Relaxed point defects in HgMgSe2 (I-42d)

Each is one defect in a periodic cell, named by the atoms that it adds and removes. Nearby atoms may have rearranged, and its site needn't be the most stable one. Unless it was free, the lattice is the bulk crystal's, which may come from another functional.

One Se vacancy (Hg12Mg12Se23, charge +2), relaxed in r2SCAN:
47
Lattice="3.0212 -9.0635 -6.0973 3.0212 9.0635 -6.0973 9.0635 -3.0212 6.0973" pbc="T T T"
Hg 6.047 -3.1 -9.237
Mg 9.427 -0.403 -8.72
Hg 5.676 3.39 -8.725
Se 4.475 -4.597 -7.638
Se 7.492 -1.503 -7.602
Se 4.498 1.382 -7.612
Mg 6.415 -5.642 -6.478
Hg 3.079 -2.876 -6.092
Mg 6.067 0.014 -6.106
Mg 6.02 6.056 -6.064
Hg 9.054 -3.055 -6.005
Mg 12.112 0.005 -6.049
Hg 9.049 2.987 -5.999
Se 13.476 -4.563 -4.573
Se 4.648 -1.451 -4.555
Se 10.658 -1.488 -4.584
Se 7.477 1.464 -4.566
Se 4.644 4.482 -4.599
Se 7.453 -4.576 -4.482
Mg 6.012 -2.997 -3.067
Mg 12.06 -3 -3.097
Hg 2.997 0.075 -3.106
Mg 6.088 2.988 -3.079
Hg 8.981 6.011 -3.139
Hg 9.159 -6.093 -3.03
Hg 9.084 -0.006 -2.993
Se 10.511 -10.463 -1.576
Se 1.545 -1.628 -1.59
Se 4.576 1.568 -1.552
Se 7.598 -7.609 -1.466
Se 4.576 -4.406 -1.46
Se 10.586 -4.418 -1.55
Se 7.542 -1.622 -1.547
Se 10.592 1.639 -1.547
Se 7.523 4.451 -1.525
Hg 11.685 5.666 -0.438
Mg 9.045 -3.036 -0.044
Hg 6.149 0.013 -0.009
Hg 12.017 0.01 0.009
Mg 9.032 3.003 -0.03
Se 10.537 -7.515 1.474
Se 7.64 -4.509 1.511
Se 10.439 -1.521 1.488
Se 4.416 -1.448 1.464
Se 7.682 1.494 1.526
Mg 9.058 -6.047 2.974
Mg 9.078 -0.034 3.036

One Se vacancy (Hg12Mg12Se23, charge -2), relaxed in r2SCAN:
47
Lattice="3.0212 -9.0635 -6.0973 3.0212 9.0635 -6.0973 9.0635 -3.0212 6.0973" pbc="T T T"
Hg 5.844 -2.855 -9.329
Hg 7.061 1.91 -9.188
Mg 9.022 -0.003 -8.965
Se 4.46 -4.512 -7.714
Se 4.518 1.411 -7.68
Se 7.489 -1.505 -7.579
Mg 5.984 -6.014 -6.317
Hg 4.06 -7.953 -6.16
Hg 8.977 -3.125 -6.057
Mg 5.957 0 -6.129
Hg 3.055 2.949 -6.135
Mg 12.108 0 -6.01
Se 13.561 -4.28 -4.765
Se 7.324 -4.675 -4.556
Se 4.593 -1.562 -4.612
Se 10.583 -1.559 -4.56
Se 7.433 1.511 -4.63
Se 4.567 4.568 -4.573
Mg 12.094 -3.068 -3.063
Mg 6.024 3.032 -3.125
Hg 9.057 -6.112 -3.003
Mg 5.953 -3.064 -3.026
Hg 2.928 -0.19 -3.028
Hg 9.026 0.029 -3.046
Se 4.403 -4.459 -1.585
Se 4.527 1.589 -1.623
Se 7.512 4.424 -1.554
Se 10.547 -10.454 -1.485
Se 10.537 -4.447 -1.511
Se 1.37 -1.591 -1.465
Se 7.499 -1.626 -1.523
Se 10.548 1.607 -1.516
Se 7.548 -7.634 -1.412
Mg 2.949 -3.012 -0.068
Hg 5.978 -5.842 -0.03
Mg 9.028 -3.019 0.027
Hg 6.002 0.036 -0.003
Mg 9.125 3.131 0.009
Hg 11.873 -6.182 0.112
Se 4.305 -1.418 1.517
Se 7.658 1.554 1.476
Se 7.628 -4.512 1.59
Se 10.452 -1.517 1.551
Se 10.571 -7.758 1.7
Mg 9.12 -6.114 3.027
Hg 5.997 -2.886 3.109
Mg 8.992 -0.007 3.057

One Se vacancy (Hg12Mg12Se23, charge -1, atomic moments summing to 0.6 μB), relaxed in r2SCAN:
47
Lattice="3.0212 -9.0635 -6.0973 3.0212 9.0635 -6.0973 9.0635 -3.0212 6.0973" pbc="T T T"
Hg 5.885 -2.924 -9.292
Mg 8.981 0.01 -9.02
Se 4.451 -4.573 -7.683
Se 4.574 1.41 -7.704
Se 7.477 -1.461 -7.601
Mg 5.904 -6.071 -6.236
Hg 3.097 2.992 -6.161
Hg 8.994 -3.095 -6.07
Mg 5.972 0.002 -6.1
Mg 12.09 0.023 -6.043
Hg 3.756 -8.285 -5.894
Se 13.623 -4.303 -4.743
Se 7.323 -4.664 -4.59
Se 4.592 -1.567 -4.609
Se 10.606 -1.546 -4.571
Se 7.42 1.512 -4.577
Se 4.605 4.558 -4.566
Hg 3.748 -6.838 -3.301
Mg 12.116 -3.062 -3.082
Hg 2.947 -0.138 -3.069
Mg 6.001 3.024 -3.054
Hg 9.05 -6.092 -3.039
Mg 5.972 -3.076 -3.041
Hg 9.038 0.015 -3.035
Se 4.432 -4.511 -1.597
Se 4.466 1.583 -1.556
Se 10.607 -10.431 -1.474
Se 7.505 -7.631 -1.473
Se 10.554 -4.448 -1.542
Se 7.496 -1.628 -1.53
Se 10.573 1.613 -1.526
Se 7.533 4.443 -1.544
Se 1.434 -1.548 -1.435
Hg 5.978 -5.9 0.027
Mg 3.001 -3.025 -0.047
Mg 9.046 -3.019 -0.007
Hg 6.012 0.028 0.003
Mg 9.147 3.134 -0.002
Hg 11.887 -6.152 0.092
Se 10.487 -1.51 1.494
Se 4.339 -1.428 1.541
Se 7.67 1.565 1.461
Se 7.655 -4.512 1.577
Se 10.574 -7.745 1.689
Mg 9.02 -0.006 3.002
Mg 9.136 -6.078 3.053
Hg 6.055 -2.912 3.119

One Mg vacancy (Hg12Mg11Se24, charge -2), relaxed in r2SCAN:
47
Lattice="3.0212 -9.0635 -6.0973 3.0212 9.0635 -6.0973 9.0635 -3.0212 6.0973" pbc="T T T"
Hg 6.04 0.007 -12.128
Hg 6.206 -2.975 -9.063
Mg 9.02 -0.039 -9.116
Hg 5.902 2.956 -9.045
Se 4.535 -4.615 -7.635
Se 7.458 -1.292 -7.544
Se 4.641 1.273 -7.537
Hg 9.007 -2.894 -6.216
Hg 3.096 2.883 -6.217
Mg 6.042 -6.036 -6.113
Mg 12.064 0.009 -6.103
Mg 6.041 6.011 -6.11
Hg 3.153 -2.951 -5.957
Hg 8.922 2.962 -5.979
Se 4.769 -1.388 -4.673
Se 7.322 1.386 -4.687
Se 4.634 -7.524 -4.556
Se 7.47 -4.51 -4.604
Se 10.674 -1.5 -4.56
Se 4.617 4.497 -4.598
Se 13.502 -4.553 -4.544
Mg 5.998 -2.984 -3.107
Hg 3.099 -0.144 -3.13
Hg 8.995 0.148 -3.139
Mg 6.085 2.965 -3.114
Mg 12.08 3.013 -3.052
Hg 9.033 -6.002 -3.011
Mg 12.119 -2.97 -3.018
Hg 9.061 6.02 -3.04
Se 4.532 -4.43 -1.559
Se 7.564 -1.61 -1.557
Se 10.578 -10.472 -1.526
Se 7.522 -7.638 -1.518
Se 10.605 -4.442 -1.509
Se 1.494 -1.606 -1.515
Se 4.52 1.607 -1.549
Se 10.587 1.599 -1.507
Se 7.538 4.412 -1.526
Mg 9.071 -3.013 -0.02
Hg 6.043 -0.004 -0.047
Mg 9.072 3.023 0.012
Se 10.483 -7.542 1.506
Se 7.647 -4.542 1.502
Se 4.425 -1.517 1.521
Se 10.48 -1.529 1.534
Se 7.633 1.514 1.531
Mg 9.083 0.005 3.038

One Mg vacancy (Hg12Mg11Se24, charge -1, atomic moments summing to 0.7 μB), relaxed in r2SCAN:
47
Lattice="3.0212 -9.0635 -6.0973 3.0212 9.0635 -6.0973 9.0635 -3.0212 6.0973" pbc="T T T"
Hg 6.051 0.015 -12.154
Hg 6.106 -3.025 -9.096
Mg 9.041 0.025 -9.138
Hg 5.954 3.01 -9.071
Se 4.518 -4.626 -7.628
Se 7.499 -1.371 -7.616
Se 4.638 1.316 -7.583
Mg 6.05 -6.036 -6.12
Hg 9.035 -2.933 -6.104
Hg 3.066 2.88 -6.149
Mg 6.038 6.02 -6.107
Hg 8.935 2.967 -5.983
Hg 3.159 -2.938 -5.949
Se 4.791 -1.366 -4.705
Se 7.306 1.39 -4.711
Se 4.625 -7.509 -4.567
Se 13.504 -4.551 -4.566
Se 7.458 -4.515 -4.587
Se 4.621 4.49 -4.585
Se 10.67 -1.477 -4.543
Mg 5.995 -2.96 -3.107
Hg 3.116 -0.164 -3.115
Hg 8.96 0.164 -3.125
Mg 6.079 2.948 -3.087
Mg 12.083 3.012 -3.054
Hg 9.055 -6.007 -3.004
Mg 12.108 -3.006 -3.03
Se 7.56 -1.6 -1.555
Se 10.577 -10.474 -1.529
Se 7.526 -7.625 -1.509
Se 4.543 -4.415 -1.548
Se 10.609 -4.444 -1.503
Se 1.498 -1.612 -1.519
Se 4.517 1.591 -1.544
Se 10.589 1.579 -1.509
Se 7.534 4.431 -1.527
Mg 9.05 -9.055 -0.014
Mg 9.063 -3.019 -0.027
Hg 6.041 -0.013 -0.029
Mg 9.063 3.013 0.013
Se 10.488 -7.539 1.503
Se 7.645 -4.544 1.508
Se 10.486 -1.552 1.54
Se 4.412 -1.515 1.534
Se 7.631 1.511 1.531
Hg 6.051 -3.031 3.043
Mg 9.075 -0.004 3.032

One Hg vacancy (Hg11Mg12Se24, charge -2), relaxed in r2SCAN:
47
Lattice="3.0212 -9.0635 -6.0973 3.0212 9.0635 -6.0973 9.0635 -3.0212 6.0973" pbc="T T T"
Hg 5.866 -2.918 -9.254
Se 7.543 -1.424 -7.65
Se 4.551 -4.642 -7.634
Se 4.539 1.42 -7.647
Mg 6.009 -6.103 -6.055
Hg 3.035 -3.083 -6.07
Hg 9.081 -3.014 -6.137
Mg 6.04 -0.006 -6.125
Hg 3.049 3.011 -6.076
Se 4.566 -7.697 -4.732
Se 13.569 -4.395 -4.711
Se 7.46 -4.536 -4.582
Se 4.623 -1.492 -4.568
Se 10.678 -1.511 -4.576
Se 7.458 1.505 -4.582
Se 4.622 4.554 -4.551
Hg 3.183 -6.17 -3.182
Mg 5.988 -9.022 -3.122
Mg 12.139 -3.082 -3.101
Mg 6.038 -3.022 -3.06
Mg 6.04 3.028 -3.057
Hg 9.07 -6.053 -3.027
Hg 9.094 0.009 -3.03
Hg 2.887 -0.147 -2.919
Se 4.515 1.604 -1.557
Se 7.537 -7.676 -1.529
Se 4.519 -4.442 -1.543
Se 10.595 -4.433 -1.515
Se 7.545 -1.607 -1.518
Se 10.583 1.617 -1.511
Se 7.576 4.428 -1.548
Se 10.714 -10.545 -1.384
Se 1.371 -1.554 -1.387
Mg 9.123 -9.107 -0.056
Mg 2.959 -3.001 -0.065
Hg 6.072 -5.999 0.01
Mg 9.07 -3.021 0.014
Hg 5.981 0.014 0.023
Mg 9.108 3.081 0.054
Se 10.471 -7.583 1.55
Se 4.423 -1.551 1.526
Se 10.484 -1.515 1.54
Se 7.662 1.505 1.52
Se 7.654 -4.512 1.557
Mg 9.132 -6.007 3.088
Mg 9.007 -0.05 3.101
Hg 6.14 -2.844 3.181

One interstitial Se atom (Hg12Mg12Se25, charge -2), loosely relaxed in r2SCAN:
49
Lattice="3.0212 -9.0635 -6.0973 3.0212 9.0635 -6.0973 9.0635 -3.0212 6.0973" pbc="T T T"
Hg 6.037 -3.167 -9.23
Mg 9.018 0.018 -9.138
Se 4.694 1.387 -7.866
Se 4.465 -4.688 -7.654
Se 7.553 -1.507 -7.667
Mg 6.041 -0.058 -6.184
Mg 5.989 -5.989 -6.066
Hg 9.171 -3.062 -6.143
Mg 12.026 0.076 -6.07
Hg 8.857 3.015 -6.066
Hg 3.062 8.913 -6.12
Mg 6.191 5.916 -5.862
Se 4.592 -7.525 -4.572
Se 13.467 -4.66 -4.588
Se 7.376 -4.405 -4.597
Se 4.575 -1.457 -4.647
Se 10.633 -1.459 -4.562
Se 7.336 1.463 -4.601
Se 4.687 4.376 -4.53
Se 10.508 -7.441 -4.242
Hg 3.01 -5.775 -3.287
Mg 12.073 -3.049 -3.157
Mg 5.994 -2.883 -3.084
Hg 9.233 0.342 -2.985
Mg 6.108 3 -2.959
Hg 8.858 -5.881 -2.942
Hg 9.166 5.908 -2.932
Hg 3.246 0.065 -2.774
Se 10.886 2.075 -1.982
Se 7.484 -1.346 -1.688
Se 4.499 -4.358 -1.611
Se 7.431 -7.627 -1.473
Se 10.482 -4.207 -1.525
Se 10.531 -10.499 -1.36
Se 7.684 4.27 -1.384
Se 4.642 1.685 -1.331
Se 1.708 -1.77 -1.215
Hg 12.264 -0.067 -0.383
Hg 12.031 -5.935 -0.173
Mg 9.135 -2.473 -0.043
Mg 9.267 2.581 0.036
Hg 6.164 0.005 0.249
Se 9.94 0.091 0.598
Se 7.403 -4.316 1.133
Se 10.398 -7.315 1.414
Se 4.488 -1.524 1.688
Se 9.952 -2.773 2.343
Mg 9.252 -5.292 2.751
Mg 9.116 -0.285 3.016

One interstitial Se atom (Hg12Mg12Se25, charge -1, atomic moments summing to 0.7 μB), relaxed in r2SCAN:
49
Lattice="3.0212 -9.0635 -6.0973 3.0212 9.0635 -6.0973 9.0635 -3.0212 6.0973" pbc="T T T"
Hg 6.03 -3.058 -9.179
Se 4.68 1.385 -7.827
Se 4.492 -4.646 -7.65
Se 7.588 -1.476 -7.647
Hg 3.367 3.119 -6.411
Mg 6.068 -0.029 -6.175
Mg 6 -6.01 -6.097
Hg 9.163 -3.075 -6.127
Hg 8.9 3.026 -6.071
Mg 11.984 0.093 -6.046
Mg 6.146 5.991 -5.972
Se 4.594 -1.487 -4.679
Se 4.601 -7.53 -4.595
Se 13.459 -4.627 -4.595
Se 7.385 -4.442 -4.615
Se 10.625 -1.472 -4.551
Se 7.372 1.478 -4.585
Se 4.706 4.493 -4.518
Se 10.535 -7.459 -4.33
Hg 3.023 -5.839 -3.247
Mg 6.006 -9.034 -3.053
Mg 12.071 -3.031 -3.127
Mg 5.986 -2.935 -3.114
Hg 8.891 -5.905 -2.985
Hg 9.174 0.219 -2.973
Mg 6.116 3.024 -2.99
Hg 3.363 0.017 -2.851
Hg 9.11 5.998 -2.918
Se 10.807 1.944 -1.854
Se 7.46 -1.445 -1.672
Se 4.503 -4.37 -1.597
Se 7.446 -7.607 -1.496
Se 10.495 -4.267 -1.534
Se 10.491 -10.429 -1.373
Se 4.657 1.688 -1.372
Se 7.675 4.303 -1.41
Se 1.631 -1.669 -1.325
Hg 12.003 -5.979 -0.149
Mg 9.067 -2.676 -0.054
Hg 12.058 5.982 -0.012
Mg 9.205 2.647 0.058
Hg 6.149 -0.027 0.186
Se 10.026 -0.214 0.576
Se 7.453 -4.356 1.258
Se 10.399 -7.359 1.463
Se 4.462 -1.511 1.63
Se 10.032 -2.519 2.367
Mg 9.187 -5.461 2.816
Mg 9.062 -0.133 3.054

One interstitial Mg atom (Hg12Mg13Se24, charge +2), loosely relaxed in r2SCAN:
49
Lattice="3.0212 -9.0635 -6.0973 3.0212 9.0635 -6.0973 9.0635 -3.0212 6.0973" pbc="T T T"
Mg 9.072 -0.021 -9.149
Hg 6.052 -3.029 -8.797
Se 4.57 1.377 -7.655
Se 4.463 -4.666 -7.57
Se 7.597 -1.376 -7.549
Hg 3.054 -8.852 -6.112
Mg 6.017 -6.037 -6.061
Mg 6.031 0.001 -6.054
Hg 9.123 2.963 -6.088
Hg 9.079 -3.044 -6.028
Mg 3.002 6.024 -5.995
Se 13.531 -4.607 -4.609
Se 7.442 -4.525 -4.567
Se 4.616 -1.554 -4.57
Se 10.712 -1.518 -4.556
Se 7.433 1.545 -4.552
Se 4.554 4.557 -4.608
Se 4.635 -7.54 -4.515
Hg 8.89 -0.184 -3.211
Hg 3.19 0.119 -3.156
Hg 9.065 6.007 -3.069
Hg 3.027 -5.981 -3.026
Hg 9.001 -6.034 -3.024
Mg 6.053 -3.029 -3.029
Mg 12.094 -3.048 -3.043
Mg 6 3.021 -3.025
Se 10.543 -10.487 -1.557
Se 10.571 -4.44 -1.554
Se 7.488 4.471 -1.559
Se 7.551 -7.686 -1.528
Se 4.599 -4.489 -1.52
Se 1.498 -1.679 -1.464
Se 7.532 -1.605 -1.483
Se 4.518 1.621 -1.479
Se 10.563 1.636 -1.464
Mg 9.063 -9.07 -0.017
Hg 12.002 -6.024 0.015
Mg 3.184 -3.065 0
Mg 9.056 -3.066 -0.025
Hg 12.011 -0.261 -0.049
Hg 6.032 0.001 0.045
Mg 8.865 3.02 -0.013
Se 10.47 -7.589 1.52
Se 7.643 -4.541 1.514
Se 4.447 -1.52 1.546
Se 10.419 -1.572 1.57
Se 7.598 1.511 1.561
Mg 9.055 -6.062 2.969
Mg 9.03 0.01 3.04

One interstitial Hg atom (Hg13Mg12Se24, charge +2), loosely relaxed in r2SCAN:
49
Lattice="3.0212 -9.0635 -6.0973 3.0212 9.0635 -6.0973 9.0635 -3.0212 6.0973" pbc="T T T"
Hg 5.98 -2.787 -8.857
Se 4.719 1.341 -7.799
Se 4.5 -4.548 -7.593
Se 7.668 -1.32 -7.548
Hg 3.034 -8.948 -6.068
Mg 6.002 -5.974 -6.073
Hg 9.048 -3.084 -6.068
Mg 6.103 -0.016 -6.055
Hg 9.043 2.936 -6.063
Hg 3.091 4.552 -6.07
Se 13.575 -4.585 -4.65
Se 10.757 -1.56 -4.64
Se 4.591 -1.475 -4.574
Se 4.573 -7.444 -4.527
Se 7.418 -4.482 -4.544
Se 7.491 1.451 -4.51
Se 4.804 4.789 -4.336
Hg 3.115 -5.667 -3.17
Mg 12.148 -3.107 -3.157
Hg 8.997 -0.351 -3.181
Mg 6.038 -8.944 -3.054
Hg 9.04 -5.955 -3.018
Mg 6.012 -2.971 -3.032
Mg 6.071 2.937 -3.029
Hg 3.096 -0.154 -2.819
Se 10.395 1.688 -1.705
Se 7.497 4.519 -1.608
Se 10.623 -10.409 -1.548
Se 7.573 -7.589 -1.527
Se 10.566 -4.312 -1.528
Se 7.46 -1.545 -1.465
Se 4.468 1.673 -1.515
Se 4.571 -4.385 -1.442
Se 1.451 -1.665 -1.426
Mg 9.072 -9.034 -0.052
Mg 8.984 3.151 -0.089
Hg 12.005 -5.971 -0.002
Mg 8.887 -3.079 -0.017
Hg 11.973 -1.48 -0.025
Mg 3.161 -2.886 0.062
Hg 6.052 0.199 0.054
Se 10.383 -7.461 1.499
Se 7.492 -4.493 1.526
Se 4.483 -1.329 1.545
Se 7.673 1.673 1.519
Se 10.276 -1.724 1.729
Mg 8.996 -5.903 2.98
Mg 9.03 0.164 3.039
Hg 6.015 -2.877 3.073

Se in place of one Mg atom (Hg12Mg11Se25, charge +2), relaxed in r2SCAN:
48
Lattice="3.0212 -9.0635 -6.0973 3.0212 9.0635 -6.0973 9.0635 -3.0212 6.0973" pbc="T T T"
Hg 5.974 -3.055 -9.176
Se 4.545 -4.66 -7.622
Se 7.612 -1.514 -7.551
Se 4.531 1.522 -7.56
Mg 6.057 -6.062 -6.093
Se 6.045 -0.009 -6.107
Hg 9.219 -3.217 -5.959
Se 4.626 -7.586 -4.591
Se 7.442 -4.556 -4.552
Se 13.512 -4.539 -4.589
Se 4.536 -1.454 -4.609
Se 10.727 -1.532 -4.558
Se 7.537 1.462 -4.63
Se 4.646 4.563 -4.572
Hg 3.136 -6 -3.118
Mg 6.067 -2.984 -3.091
Mg 6 2.982 -3.091
Mg 6.031 -9.032 -3.031
Hg 9.083 -6.061 -3.045
Mg 12.136 -3.058 -3.028
Hg 9.125 -0.183 -2.937
Hg 2.901 0.153 -2.923
Se 4.535 -4.378 -1.557
Se 1.502 -1.627 -1.558
Se 10.546 1.617 -1.585
Se 7.556 4.386 -1.598
Se 10.586 -10.48 -1.524
Se 7.578 -7.673 -1.524
Se 10.561 -4.412 -1.535
Se 7.49 -1.61 -1.487
Se 4.562 1.599 -1.509
Hg 6.16 -5.931 -0.158
Hg 11.985 -6.131 -0.134
Mg 9.093 -9.074 0.001
Mg 9.019 -3.052 -0.006
Mg 3.024 -2.989 -0.014
Mg 9.053 3.019 -0.024
Hg 6.015 0.002 0.102
Hg 11.945 0.171 0.137
Se 10.494 -7.567 1.538
Se 7.608 -4.526 1.543
Se 10.435 -1.515 1.492
Se 7.659 1.526 1.521
Se 4.391 -1.512 1.563
Mg 9.059 -6.04 3.007
Mg 9.044 -0.002 3.037
Hg 6.032 -2.971 3.076
Hg 9.062 -3.04 6.062

Se in place of one Mg atom (Hg12Mg11Se25, charge -2), loosely relaxed in r2SCAN:
48
Lattice="3.0212 -9.0635 -6.0973 3.0212 9.0635 -6.0973 9.0635 -3.0212 6.0973" pbc="T T T"
Hg 5.701 -2.882 -9.276
Mg 8.901 -0.113 -9.082
Hg 5.902 2.948 -9.097
Se 8.663 -2.594 -7.832
Se 6.824 -0.95 -7.777
Se 4.448 -4.578 -7.612
Se 4.688 1.312 -7.476
Hg 3.092 2.924 -6.209
Hg 3.043 -8.907 -6.07
Mg 6.076 -5.911 -6.135
Mg 12.006 -0.005 -6.084
Mg 5.942 6.062 -6.087
Hg 3.108 -2.936 -5.858
Hg 8.843 3.002 -5.927
Hg 9.135 -2.841 -5.336
Se 13.274 -4.325 -4.737
Se 7.216 1.365 -4.741
Se 4.672 -7.442 -4.593
Se 4.735 -1.38 -4.595
Se 4.457 4.607 -4.584
Se 7.401 -4.565 -4.355
Se 10.764 -1.24 -4.196
Mg 6 3.032 -3.2
Hg 3.061 -0.086 -3.08
Mg 12.024 3.051 -3.056
Mg 5.92 -2.946 -2.97
Hg 8.806 0.419 -2.979
Mg 12.132 -2.949 -2.885
Hg 9.018 -6.142 -2.83
Se 7.657 4.263 -1.717
Se 10.494 -10.435 -1.56
Se 4.497 1.69 -1.564
Se 10.59 -4.453 -1.466
Se 4.43 -4.414 -1.499
Se 1.425 -1.558 -1.516
Se 7.538 -1.546 -1.518
Se 10.584 1.641 -1.45
Se 7.387 -7.705 -1.446
Mg 9.064 -2.972 -0.023
Hg 5.977 0.062 -0.044
Mg 9 3.022 -0.012
Se 7.641 -4.532 1.442
Se 10.429 -7.541 1.527
Se 10.456 -1.502 1.546
Se 4.394 -1.45 1.46
Se 7.593 1.551 1.555
Hg 6.002 -3.024 2.98
Mg 9.035 0.016 3.039

Se in place of one Mg atom (Hg12Mg11Se25, charge +1, atomic moments summing to 0.7 μB), relaxed in r2SCAN:
48
Lattice="3.0212 -9.0635 -6.0973 3.0212 9.0635 -6.0973 9.0635 -3.0212 6.0973" pbc="T T T"
Hg 6.058 -3.063 -9.154
Se 4.541 -4.647 -7.627
Se 7.681 -1.558 -7.615
Se 4.458 1.525 -7.637
Se 5.725 -0.322 -6.414
Mg 6.046 -6.051 -6.092
Mg 12.087 -0.026 -6.101
Hg 9.088 3.041 -6.045
Hg 9.242 -3.18 -5.945
Se 4.629 -7.568 -4.571
Se 13.519 -4.562 -4.558
Se 7.447 -4.548 -4.563
Se 7.465 1.51 -4.617
Se 4.685 4.548 -4.583
Se 4.457 -1.521 -4.543
Se 10.692 -1.495 -4.532
Hg 3.146 -5.973 -3.057
Mg 12.088 -3.057 -3.062
Mg 6.084 -2.981 -3.078
Hg 9.01 0.042 -3.076
Mg 6.065 3.001 -3.071
Mg 6.062 -9.024 -3.037
Hg 9.045 -6.084 -3.031
Hg 2.92 0.191 -2.913
Se 10.569 1.635 -1.568
Se 7.595 4.416 -1.566
Se 10.606 -10.469 -1.509
Se 7.553 -7.651 -1.488
Se 10.575 -4.451 -1.542
Se 4.593 -4.386 -1.525
Se 1.522 -1.602 -1.532
Se 7.558 -1.586 -1.537
Se 4.584 1.628 -1.492
Hg 11.977 -6.158 -0.057
Mg 3.056 -2.993 -0.022
Mg 9.061 -3.03 -0.046
Hg 6.057 -0.04 0.049
Mg 9.073 3.015 -0.011
Hg 12.075 6.016 0.014
Hg 11.987 0.175 0.114
Se 7.671 -4.494 1.525
Se 10.448 -1.494 1.488
Se 7.649 1.526 1.517
Se 10.457 -7.602 1.565
Se 4.426 -1.509 1.556
Mg 9.075 -6.013 3.029
Mg 9.049 0.012 3.034
Hg 6.081 -2.977 3.063

Se in place of one Mg atom (Hg12Mg11Se25, charge -1, atomic moments summing to 0.6 μB), relaxed in r2SCAN:
48
Lattice="3.0212 -9.0635 -6.0973 3.0212 9.0635 -6.0973 9.0635 -3.0212 6.0973" pbc="T T T"
Hg 5.673 -2.965 -9.283
Mg 8.987 0.067 -9.134
Hg 5.832 3.017 -9.047
Se 8.802 -2.43 -7.925
Se 6.892 -1.034 -7.725
Se 4.416 -4.607 -7.602
Se 4.699 1.297 -7.466
Mg 6.03 -5.984 -6.163
Hg 3.104 2.888 -6.153
Hg 3.059 -8.946 -6.101
Mg 12.009 0.021 -6.112
Mg 5.944 6.066 -6.086
Hg 3.071 -2.934 -5.861
Hg 8.799 3.054 -5.92
Hg 9.22 -2.954 -5.331
Se 13.31 -4.342 -4.698
Se 4.744 -1.375 -4.671
Se 7.225 1.387 -4.715
Se 4.602 -7.426 -4.565
Se 4.478 4.596 -4.562
Se 7.399 -4.56 -4.464
Se 10.758 -1.245 -4.252
Mg 5.981 3.005 -3.159
Hg 3.063 -0.101 -3.136
Mg 5.925 -2.932 -3.036
Hg 8.819 0.426 -2.958
Mg 12.004 3.057 -3.042
Hg 9.008 6.013 -3.049
Hg 9.046 -6.101 -2.861
Mg 12.129 -2.93 -2.89
Se 4.478 1.633 -1.563
Se 7.583 4.272 -1.599
Se 10.489 -10.451 -1.542
Se 4.439 -4.379 -1.528
Se 10.577 -4.428 -1.474
Se 1.446 -1.564 -1.535
Se 7.53 -1.563 -1.545
Se 7.406 -7.614 -1.434
Se 10.602 1.621 -1.429
Hg 6 0.032 -0.053
Mg 9.028 -2.983 -0.021
Mg 9.032 2.994 0.037
Se 10.401 -7.521 1.524
Se 7.598 -4.517 1.482
Se 4.387 -1.456 1.494
Se 10.441 -1.517 1.535
Se 7.58 1.528 1.559
Mg 9.017 -0.01 3.035

Se in place of one Hg atom (Hg11Mg12Se25, charge +2), relaxed in r2SCAN:
48
Lattice="3.0212 -9.0635 -6.0973 3.0212 9.0635 -6.0973 9.0635 -3.0212 6.0973" pbc="T T T"
Mg 9.059 -0.073 -9.162
Hg 6.252 -3.19 -8.99
Hg 5.803 3.176 -8.976
Se 4.49 -4.615 -7.632
Se 7.555 -1.403 -7.588
Se 4.499 1.388 -7.585
Mg 5.994 -6.064 -6.155
Mg 6.038 0 -6.066
Mg 12.026 0.034 -6.078
Hg 9.06 2.962 -6.096
Hg 9.007 -3.046 -6.026
Se 4.449 -7.61 -4.604
Se 7.376 -4.588 -4.58
Se 13.673 -4.483 -4.606
Se 4.607 -1.513 -4.56
Se 10.645 -1.504 -4.59
Se 7.458 1.505 -4.56
Se 4.652 4.492 -4.606
Hg 8.965 5.892 -3.15
Hg 9.044 -6.029 -3.068
Mg 6.024 -3.03 -3.057
Mg 12.087 -2.957 -3.092
Hg 3.151 0.172 -3.134
Hg 9.055 0.005 -3.035
Mg 6.064 3.015 -3.035
Se 7.533 -7.665 -1.59
Se 10.605 -4.433 -1.612
Se 7.56 -1.63 -1.552
Se 10.557 -10.537 -1.499
Se 4.523 -4.45 -1.528
Se 1.537 -1.521 -1.497
Se 4.574 1.615 -1.474
Se 10.595 1.617 -1.538
Se 7.529 4.449 -1.482
Mg 9.084 -3.05 -0.065
Hg 12.071 -5.969 -0.02
Mg 3.067 -3.024 0.041
Hg 6.172 0.009 -0.004
Hg 12.024 -0.008 0.012
Mg 9.092 3.029 -0.047
Se 10.454 -7.5 1.488
Se 7.659 -4.538 1.479
Se 4.488 -1.481 1.503
Se 10.443 -1.539 1.514
Se 7.698 1.559 1.538
Mg 9.038 -6.017 3.039
Mg 9.075 -0.002 3.026
Se 9.06 -3.021 6.091

Mg in place of one Se atom (Hg12Mg13Se23, charge +2), relaxed in r2SCAN:
48
Lattice="3.0212 -9.0635 -6.0973 3.0212 9.0635 -6.0973 9.0635 -3.0212 6.0973" pbc="T T T"
Hg 5.809 -2.874 -9.387
Hg 5.659 3.227 -8.896
Mg 9.265 -0.38 -8.834
Se 4.449 -4.546 -7.757
Se 7.433 -1.529 -7.623
Se 4.438 1.344 -7.615
Mg 6.215 -5.663 -6.419
Mg 6.059 0.019 -6.132
Mg 12.055 -0.021 -6.102
Mg 6.025 5.824 -6.136
Hg 8.991 -2.999 -5.989
Hg 9.012 2.912 -5.967
Hg 3.576 -8.136 -5.376
Se 13.586 -4.245 -4.787
Se 4.645 -1.524 -4.635
Se 10.619 -1.486 -4.563
Se 7.402 -4.58 -4.512
Se 7.401 1.449 -4.503
Se 4.56 4.516 -4.516
Hg 2.805 -0.198 -3.348
Mg 12.037 -3.083 -3.136
Mg 5.951 -3.046 -3.065
Mg 6.006 3.006 -3.06
Hg 9.049 -6.095 -3.004
Hg 9.105 0.016 -2.972
Hg 9.357 5.832 -2.66
Se 10.524 -4.433 -1.554
Se 7.506 -1.644 -1.578
Se 7.506 -7.664 -1.507
Se 4.559 -4.581 -1.55
Se 1.533 -1.654 -1.483
Se 4.43 1.517 -1.507
Se 10.581 1.642 -1.5
Se 7.451 4.44 -1.494
Se 10.657 -10.47 -1.383
Hg 12.086 -5.981 -0.066
Mg 2.934 -0.023 -0.121
Mg 9.003 -3.041 -0.038
Hg 6.322 0.028 0.03
Hg 12.065 0.011 0.033
Mg 9.118 3.147 0.001
Se 4.377 -1.479 1.393
Se 10.461 -7.513 1.459
Se 7.605 -4.541 1.523
Se 10.384 -1.501 1.476
Se 7.701 1.606 1.538
Mg 9.049 -6.035 3.036
Mg 8.976 -0.037 3.053
